Relaxed surfaces of Ti2WPd (Fm-3m)

Miller indices refer to the conventional cell with roughly a = 6.3 Å. A slab's termination, or an adsorbate's site, needn't be the most stable one. Unless it was free, the lattice is the bulk crystal's, which may come from another functional.

A (110) slab (7 Pd, 14 Ti and 7 W atoms), relaxed in r2SCAN:
28
Lattice="4.4402 0 0 0 6.2794 0 0 0 28.0606" pbc="T T F"
W 0 0 7.447
Ti 2.22 1.535 7.43
Pd 0 3.14 7.433
Ti 2.22 4.744 7.43
Pd 2.22 0 9.614
Ti 0 1.556 9.572
W 2.22 3.14 9.563
Ti 0 4.723 9.572
W 0 0 11.823
Ti 2.22 1.576 11.822
Pd 0 3.14 11.803
Ti 2.22 4.704 11.822
Pd 2.22 0 14.03
Ti 0 1.564 14.03
W 2.22 3.14 14.03
Ti 0 4.716 14.03
W 0 0 16.238
Ti 2.22 1.576 16.239
Ti 2.22 4.704 16.239
Pd 0 3.14 16.257
Pd 2.22 0 18.446
Ti 0 1.556 18.488
W 2.22 3.14 18.498
Ti 0 4.723 18.488
W 0 0 20.613
Ti 2.22 1.535 20.631
Pd 0 3.14 20.628
Ti 2.22 4.744 20.631

A (111) slab (8 Pd, 16 Ti and 8 W atoms), relaxed in r2SCAN:
32
Lattice="4.4402 0 0 0 7.6907 0 0 0 29.2416" pbc="T T F"
Pd 0 2.538 7.618
Ti 2.22 1.216 8.329
Ti 0 5.186 8.355
W 2.22 3.839 9.179
W 0 7.689 9.22
Ti 2.22 6.39 10.021
Ti 0 2.571 10.152
Pd 2.22 1.28 10.979
Pd 0 5.128 10.993
Ti 2.22 3.85 11.896
Ti 0 7.682 11.895
W 0 2.563 12.83
W 2.22 6.408 12.803
Ti 2.22 1.273 13.722
Ti 0 5.134 13.734
Pd 2.22 3.847 14.62
Pd 0 7.689 14.621
Ti 0 2.572 15.52
Ti 2.22 6.402 15.508
W 2.22 1.283 16.412
W 0 5.128 16.438
Ti 2.22 3.854 17.347
Ti 0 7.686 17.346
Pd 2.22 6.408 18.249
Pd 0 2.566 18.263
Ti 2.22 1.274 19.089
Ti 0 5.146 19.22
W 2.22 3.847 20.022
W 0 0.006 20.063
Ti 0 2.629 20.913
Ti 2.22 6.35 20.887
Pd 2.22 1.307 21.624

A (331) slab (16 Pd, 32 Ti and 16 W atoms), relaxed in r2SCAN:
64
Lattice="8.8804 0 0 2.2201 9.6772 0 0 0 26.2647" pbc="T T F"
Pd 4.437 2.957 7.57
Ti 2.154 1.499 7.887
Ti 6.726 1.501 7.888
W 4.443 0.041 8.212
W 2.218 9.669 8.21
Ti 4.462 8.19 8.513
Ti 8.859 8.184 8.511
Pd 2.22 6.612 8.863
Pd 6.66 6.627 8.864
Ti 8.881 5.028 9.142
Ti 4.439 5.099 9.153
W 2.221 3.56 9.525
W 6.66 3.563 9.524
Ti 8.881 2.067 9.87
Ti 4.44 2.019 9.954
Pd 2.215 0.516 10.302
Pd 6.666 0.513 10.301
Ti 2.217 8.675 10.591
Ti 6.663 8.668 10.607
W 4.439 7.134 10.942
W 8.882 7.115 10.934
Ti 2.213 5.596 11.296
Ti 6.668 5.59 11.293
Pd 4.441 4.106 11.662
Pd 8.879 4.087 11.667
Ti 2.213 2.562 12.063
Ti 6.667 2.566 12.058
W 8.878 1.024 12.438
W 4.442 1.018 12.455
Ti 4.434 9.165 12.805
Ti 8.886 9.161 12.804
Pd 2.218 7.643 13.131
Pd 6.662 7.637 13.134
Ti 4.447 6.115 13.46
Ti 8.874 6.119 13.461
W 2.218 4.585 13.81
W 6.663 4.578 13.827
Ti 4.447 3.041 14.202
Ti 8.874 3.037 14.207
Pd 2.219 1.496 14.602
Pd 6.662 1.515 14.598
Ti 4.448 0.006 14.968
Ti 8.873 0.012 14.972
W 4.441 8.146 15.322
W 8.879 8.165 15.331
Ti 2.217 6.611 15.658
Ti 6.663 6.605 15.674
Pd 4.446 5.086 15.963
Pd 8.875 5.09 15.964
Ti 2.22 3.584 16.311
Ti 6.659 3.535 16.395
W 4.44 2.042 16.74
W 8.881 2.04 16.741
Ti 2.222 0.503 17.112
Ti 6.659 0.575 17.122
Pd 2.221 8.653 17.401
Pd 6.66 8.668 17.402
Ti 4.419 7.09 17.752
Ti 8.902 7.096 17.754
W 2.217 5.561 18.053
W 6.662 5.611 18.055
Ti 4.506 4.104 18.377
Ti 8.815 4.102 18.377
Pd 2.223 2.645 18.695

A (221) slab (10 Pd, 20 Ti and 10 W atoms), relaxed in r2SCAN:
40
Lattice="4.4402 0 0 0 13.3206 0 0 0 25.2057" pbc="T T F"
Ti 2.22 1.499 7.572
W 0 0.041 8.011
Pd 2.22 6.523 8.057
Ti 0 5.11 8.46
Ti 2.22 11.881 8.477
W 2.22 3.683 8.994
Pd 0 10.372 8.987
Ti 0 2.236 9.447
Ti 2.22 8.867 9.439
W 0 7.405 9.941
Pd 2.22 0.751 10.045
Ti 0 12.598 10.477
Ti 2.22 5.936 10.554
Pd 0 4.47 11.015
W 2.22 11.089 11.009
Ti 0 9.605 11.503
Ti 2.22 2.975 11.564
W 0 1.485 12.087
Pd 2.22 8.167 12.063
Ti 0 6.675 12.569
Ti 2.22 13.306 12.637
W 2.22 5.176 13.119
Pd 0 11.814 13.143
Ti 0 3.685 13.642
Ti 2.22 10.376 13.703
Pd 2.22 2.19 14.19
W 0 8.892 14.197
Ti 0 0.724 14.652
Ti 2.22 7.383 14.729
Pd 0 5.909 15.16
W 2.22 12.576 15.265
Ti 2.22 4.424 15.759
Ti 0 11.114 15.767
W 0 2.977 16.212
Pd 2.22 9.609 16.219
Ti 2.22 1.551 16.746
Ti 0 8.1 16.729
Pd 0 0.137 17.149
W 2.22 6.62 17.195
Ti 0 5.161 17.634
